Relaxed structures: Ibam SiSe2(010) on Pnma MoO3(100)

2 cells of SiSe2(010) on 5 of MoO3(100), with [10-1] along [02-1]; the film is strained by +3.1% and −0.8% in the plane and −1.6% along its normal. The learned potential PET-MAD placed the film on the substrate, for up to three pairs of terminations. DFT then relaxed up to 6 Å on each side of the interface, with the rest of the substrate held and the rest of the film rigid, and the same atoms of each slab alone.

The strained slab of Ibam SiSe2(010) alone (32 Se and 16 Si atoms), relaxed in r2SCAN+rVV10:
48
Lattice="-7.3737 3.9015 0 -3.6869 -7.8029 0 0 0 30.24" pbc="T T F"
Se -4.572 -5.316 6.749
Se -8.344 -2.812 6.753
Se -2.814 -0.861 6.752
Se -6.416 0.536 6.75
Si -10.145 -2.111 7.963
Si -7.38 -1.137 7.96
Si -4.615 -0.161 7.962
Si -1.849 0.813 7.959
Se -3.729 -7.704 9.159
Se -5.573 -1.853 9.16
Se -9.185 -0.421 9.158
Se -3.654 1.53 9.157
Se -4.651 -4.795 11.558
Se -8.253 -3.332 11.559
Se -2.723 -1.381 11.559
Se -6.494 1.057 11.558
Si -3.688 -3.088 12.733
Si -5.531 2.764 12.733
Si -6.453 -4.065 12.755
Si -8.296 1.787 12.755
Se -7.417 -5.772 13.929
Se -1.887 -3.821 13.929
Se -5.489 -2.357 13.931
Se -7.333 3.495 13.931
Se -4.566 -5.283 16.304
Se -8.338 -2.845 16.303
Se -2.807 -0.894 16.303
Se -6.41 0.57 16.304
Si -10.14 -2.114 17.5
Si -7.375 -1.137 17.478
Si -4.609 -0.163 17.5
Si -1.844 0.814 17.478
Se -3.73 -7.723 18.674
Se -5.574 -1.87 18.674
Se -9.176 -0.407 18.676
Se -3.646 1.544 18.676
Se -4.649 -4.777 21.077
Se -8.262 -3.347 21.071
Se -2.732 -1.397 21.071
Se -6.492 1.075 21.077
Si -6.458 -4.06 22.272
Si -3.695 -3.083 22.272
Si -8.301 1.792 22.272
Si -5.538 2.77 22.272
Se -7.426 -5.726 23.491
Se -1.895 -3.775 23.491
Se -5.494 -2.385 23.484
Se -7.338 3.467 23.484
